Relaxed crystal structures

TaNi3Al2 (P-3m1), relaxed in r2SCAN:
{"group": "P-3m1", "cell": {"a": 4.158, "c": 5.097}, "sites": [["Ta", "1a", 0, 0, 0], ["Ni", "1b", 0, 0, 0.5], ["Ni", "2d", "1/3", "2/3", 0.1624], ["Al", "2d", "1/3", "2/3", 0.6579]]}

HfNi3Al2 (P-3m1), relaxed in r2SCAN:
{"group": "P-3m1", "cell": {"a": 4.199, "c": 5.162}, "sites": [["Hf", "1a", 0, 0, 0], ["Ni", "1b", 0, 0, 0.5], ["Ni", "2d", "1/3", "2/3", 0.169], ["Al", "2d", "1/3", "2/3", 0.6526]]}

YNi3Al2 (P6/mmm), relaxed in r2SCAN:
{"group": "P6/mmm", "cell": {"a": 8.884, "c": 3.881}, "sites": [["Y", "1a", 0, 0, 0], ["Y", "2d", "1/3", "2/3", 0.5], ["Ni", "6l", 0.1795, 0.359, 0], ["Ni", "3f", 0.5, 0, 0], ["Al", "6k", 0.3168, 0, 0.5]]}

TaNi3Al2 (Cmmm), relaxed in r2SCAN:
{"group": "Cmmm", "cell": {"a": 4.32, "b": 12.994, "c": 2.719}, "sites": [["Ta", "2a", 0, 0, 0], ["Al", "4i", 0, 0.3361, 0], ["Ni", "2c", 0.5, 0, 0.5], ["Ni", "4j", 0, 0.1765, 0.5]]}

Mg2TaNi3 (P-3m1), relaxed in r2SCAN:
{"group": "P-3m1", "cell": {"a": 4.28, "c": 5.233}, "sites": [["Ta", "1a", 0, 0, 0], ["Ni", "1b", 0, 0, 0.5], ["Ni", "2d", "1/3", "2/3", 0.1333], ["Mg", "2d", "1/3", "2/3", 0.6487]]}

Re2Ni3Ge (P-3m1), relaxed in r2SCAN:
{"group": "P-3m1", "cell": {"a": 5.281, "c": 6.275}, "sites": [["Re", "1a", 0, 0, 0], ["Re", "3e", 0.5, 0, 0], ["Ge", "2d", "1/3", "2/3", 0.3522], ["Ni", "6i", 0.8363, 0.1637, 0.3367]]}

SrNi3Ge2 (P63/mmc), relaxed in r2SCAN:
{"group": "P6_3/mmc", "cell": {"a": 3.988, "c": 14.499}, "sites": [["Sr", "2a", 0, 0, 0], ["Ni", "2b", 0, 0, 0.25], ["Ni", "4f", "1/3", "2/3", 0.1686], ["Ge", "4f", "1/3", "2/3", 0.6574]]}

Mg2Ni3Bi (P63/mmc), relaxed in r2SCAN:
{"group": "P6_3/mmc", "cell": {"a": 5.215, "c": 7.978}, "sites": [["Mg", "4f", "1/3", "2/3", 0.0691], ["Ni", "6h", 0.8183, 0.6366, 0.25], ["Bi", "2a", 0, 0, 0]]}

PbNi3S2 (R-3m), relaxed in r2SCAN:
{"group": "R-3m", "cell": {"a": 5.336, "c": 13.722}, "sites": [["Pb", "3a", 0, 0, 0], ["Ni", "9e", 0.5, 0, 0], ["S", "6c", 0, 0, 0.2245]]}

Mg2HfNi3 (P-3m1), relaxed in r2SCAN:
{"group": "P-3m1", "cell": {"a": 4.343, "c": 5.301}, "sites": [["Hf", "1a", 0, 0, 0], ["Ni", "1b", 0, 0, 0.5], ["Ni", "2d", "1/3", "2/3", 0.1496], ["Mg", "2d", "1/3", "2/3", 0.6505]]}

HfNi3Al2 (P63/mmc), relaxed in r2SCAN:
{"group": "P6_3/mmc", "cell": {"a": 4.027, "c": 11.431}, "sites": [["Hf", "2b", 0, 0, 0.25], ["Ni", "2a", 0, 0, 0], ["Ni", "4f", "1/3", "2/3", 0.1362], ["Al", "4f", "1/3", "2/3", 0.5757]]}
